Relaxed surfaces of LaBi6SbS12 (P21/m)

Miller indices refer to the conventional cell with roughly a = 16.0 Å, b = 4.0 Å, c = 15.6 Å, beta = 91.7°. A slab's termination, or an adsorbate's site, needn't be the most stable one. Unless it was free, the lattice is the bulk crystal's, which may come from another functional.

A (001) slab (12 Bi, 2 La, 24 S and 2 Sb atoms), relaxed in RPBE:
40
Lattice="3.9826 0 0 0 16.0332 0 0 0 32.2161" pbc="T T F"
S 2.987 0.647 8.543
S 0.996 12.604 8.504
S 0.996 8.88 9.161
Bi 0.996 15.346 9.685
Bi 2.987 7.246 9.815
Bi 2.987 11.606 10.001
S 0.996 4.944 10.666
Bi 2.987 3.009 10.99
S 2.987 13.761 11.521
S 0.996 1.159 11.887
S 2.987 7.615 12.385
S 0.996 10.855 12.714
S 2.987 3.67 13.563
La 0.996 5.857 13.595
Bi 0.996 13.309 13.633
Sb 0.996 1.518 14.448
Bi 2.987 9.959 14.582
S 2.987 15.89 14.685
S 2.987 12.531 15.398
S 2.987 7.032 15.542
S 0.996 9.901 16.674
S 0.996 4.402 16.818
S 0.996 1.042 17.531
Bi 0.996 6.974 17.634
Sb 2.987 15.415 17.768
Bi 2.987 3.624 18.583
La 2.987 11.076 18.621
S 0.996 13.262 18.653
S 2.987 6.077 19.502
S 0.996 9.318 19.831
S 2.987 15.774 20.329
S 0.996 3.172 20.695
Bi 0.996 13.924 21.226
S 2.987 11.988 21.55
Bi 0.996 5.327 22.215
Bi 0.996 9.687 22.401
Bi 2.987 1.587 22.532
S 2.987 8.053 23.055
S 0.996 0.253 23.673
S 2.987 4.328 23.712

A (001) slab with H added as an adsorbate (24 Bi, 1 H, 4 La, 48 S and 4 Sb atoms), relaxed in RPBE with the first 64 atoms held:
81
Lattice="7.9653 0 0 0 16.0332 0 0 0 32.2161" pbc="T T F"
S 2.987 0.647 7.293
S 6.97 0.647 7.293
S 0.996 12.604 7.254
S 4.978 12.604 7.254
S 0.996 8.88 7.911
S 4.978 8.88 7.911
Bi 0.996 15.346 8.435
Bi 4.978 15.346 8.435
Bi 2.987 7.246 8.565
Bi 6.97 7.246 8.565
Bi 2.987 11.606 8.751
Bi 6.97 11.606 8.751
S 0.996 4.944 9.416
S 4.978 4.944 9.416
Bi 2.987 3.009 9.74
Bi 6.97 3.009 9.74
S 2.987 13.761 10.271
S 6.97 13.761 10.271
S 0.996 1.159 10.637
S 4.978 1.159 10.637
S 2.987 7.615 11.135
S 6.97 7.615 11.135
S 0.996 10.855 11.464
S 4.978 10.855 11.464
S 2.987 3.67 12.313
S 6.97 3.67 12.313
La 0.996 5.857 12.345
La 4.978 5.857 12.345
Bi 0.996 13.309 12.383
Bi 4.978 13.309 12.383
Sb 0.996 1.518 13.198
Sb 4.978 1.518 13.198
Bi 2.987 9.959 13.332
Bi 6.97 9.959 13.332
S 2.987 15.89 13.435
S 6.97 15.89 13.435
S 2.987 12.531 14.148
S 6.97 12.531 14.148
S 2.987 7.032 14.292
S 6.97 7.032 14.292
S 0.996 9.901 15.424
S 4.978 9.901 15.424
S 0.996 4.402 15.568
S 4.978 4.402 15.568
S 0.996 1.042 16.281
S 4.978 1.042 16.281
Bi 0.996 6.974 16.384
Bi 4.978 6.974 16.384
Sb 2.987 15.415 16.518
Sb 6.97 15.415 16.518
Bi 2.987 3.624 17.333
Bi 6.97 3.624 17.333
La 2.987 11.076 17.371
La 6.97 11.076 17.371
S 0.996 13.262 17.403
S 4.978 13.262 17.403
S 2.987 6.077 18.252
S 6.97 6.077 18.252
S 0.996 9.318 18.581
S 4.978 9.318 18.581
S 2.987 15.774 19.079
S 6.97 15.774 19.079
S 0.996 3.172 19.445
S 4.978 3.172 19.445
Bi 1.03 14.01 19.949
Bi 4.943 14.011 19.949
S 6.971 11.929 20.349
S 2.988 12.029 20.305
Bi 0.964 5.302 20.951
Bi 5.012 5.302 20.951
Bi 0.888 9.91 21.086
Bi 5.088 9.908 21.086
Bi 2.987 1.648 21.324
Bi 6.97 1.598 21.283
S 2.991 7.996 21.622
S 6.973 8.255 21.876
S 0.998 0.251 22.408
S 4.976 0.251 22.408
S 6.97 4.341 22.486
S 2.987 4.357 22.459
H 2.999 8.13 22.971

A (001) slab with H added as an adsorbate (24 Bi, 1 H, 4 La, 48 S and 4 Sb atoms), relaxed in RPBE with the first 64 atoms held:
81
Lattice="7.9653 0 0 0 16.0332 0 0 0 32.2161" pbc="T T F"
S 2.987 0.647 7.293
S 6.97 0.647 7.293
S 0.996 12.604 7.254
S 4.978 12.604 7.254
S 0.996 8.88 7.911
S 4.978 8.88 7.911
Bi 0.996 15.346 8.435
Bi 4.978 15.346 8.435
Bi 2.987 7.246 8.565
Bi 6.97 7.246 8.565
Bi 2.987 11.606 8.751
Bi 6.97 11.606 8.751
S 0.996 4.944 9.416
S 4.978 4.944 9.416
Bi 2.987 3.009 9.74
Bi 6.97 3.009 9.74
S 2.987 13.761 10.271
S 6.97 13.761 10.271
S 0.996 1.159 10.637
S 4.978 1.159 10.637
S 2.987 7.615 11.135
S 6.97 7.615 11.135
S 0.996 10.855 11.464
S 4.978 10.855 11.464
S 2.987 3.67 12.313
S 6.97 3.67 12.313
La 0.996 5.857 12.345
La 4.978 5.857 12.345
Bi 0.996 13.309 12.383
Bi 4.978 13.309 12.383
Sb 0.996 1.518 13.198
Sb 4.978 1.518 13.198
Bi 2.987 9.959 13.332
Bi 6.97 9.959 13.332
S 2.987 15.89 13.435
S 6.97 15.89 13.435
S 2.987 12.531 14.148
S 6.97 12.531 14.148
S 2.987 7.032 14.292
S 6.97 7.032 14.292
S 0.996 9.901 15.424
S 4.978 9.901 15.424
S 0.996 4.402 15.568
S 4.978 4.402 15.568
S 0.996 1.042 16.281
S 4.978 1.042 16.281
Bi 0.996 6.974 16.384
Bi 4.978 6.974 16.384
Sb 2.987 15.415 16.518
Sb 6.97 15.415 16.518
Bi 2.987 3.624 17.333
Bi 6.97 3.624 17.333
La 2.987 11.076 17.371
La 6.97 11.076 17.371
S 0.996 13.262 17.403
S 4.978 13.262 17.403
S 2.987 6.077 18.252
S 6.97 6.077 18.252
S 0.996 9.318 18.581
S 4.978 9.318 18.581
S 2.987 15.774 19.079
S 6.97 15.774 19.079
S 0.996 3.172 19.445
S 4.978 3.172 19.445
Bi 0.961 14.002 19.952
Bi 5.012 14.001 19.952
H 6.981 7.793 20.301
S 2.986 11.923 20.35
S 6.968 12.028 20.301
Bi 1.03 5.252 21.018
Bi 4.946 5.252 21.02
Bi 1.109 9.893 21.098
Bi 4.873 9.895 21.096
Bi 2.985 1.563 21.287
Bi 6.967 1.617 21.321
S 6.974 7.987 21.647
S 2.991 8.246 21.881
S 0.991 0.217 22.407
S 4.977 0.217 22.407
S 2.985 4.281 22.533
S 6.969 4.29 22.502
